Relaxed crystal structures

TaGa3 (I4/mmm), relaxed in PBEsol:
{"group": "I4/mmm", "cell": {"a": 3.776, "c": 8.635}, "sites": [["Ta", "2a", 0, 0, 0], ["Ga", "2b", 0, 0, 0.5], ["Ga", "4d", 0, 0.5, 0.25]]}

TaZnAl2 (I4/mmm), relaxed in r2SCAN:
{"group": "I4/mmm", "cell": {"a": 3.809, "c": 8.605}, "sites": [["Ta", "2a", 0, 0, 0], ["Zn", "2b", 0, 0, 0.5], ["Al", "4d", 0, 0.5, 0.25]]}

LiTaPt2 (I4/mmm), relaxed in r2SCAN:
{"group": "I4/mmm", "cell": {"a": 3.976, "c": 7.483}, "sites": [["Ta", "2a", 0, 0, 0], ["Li", "2b", 0, 0, 0.5], ["Pt", "4d", 0, 0.5, 0.25]]}

LiTaPd2 (I4/mmm), relaxed in PBEsol:
{"group": "I4/mmm", "cell": {"a": 3.947, "c": 7.425}, "sites": [["Ta", "2a", 0, 0, 0], ["Li", "2b", 0, 0, 0.5], ["Pd", "4d", 0, 0.5, 0.25]]}

Ir2TaAl (I4/mmm), relaxed in PBEsol:
{"group": "I4/mmm", "cell": {"a": 4.033, "c": 7.286}, "sites": [["Ta", "2a", 0, 0, 0], ["Al", "2b", 0, 0, 0.5], ["Ir", "4d", 0, 0.5, 0.25]]}

TaIr2Zn (I4/mmm), relaxed in PBEsol:
{"group": "I4/mmm", "cell": {"a": 4.056, "c": 7.117}, "sites": [["Ta", "2a", 0, 0, 0], ["Zn", "2b", 0, 0, 0.5], ["Ir", "4d", 0, 0.5, 0.25]]}
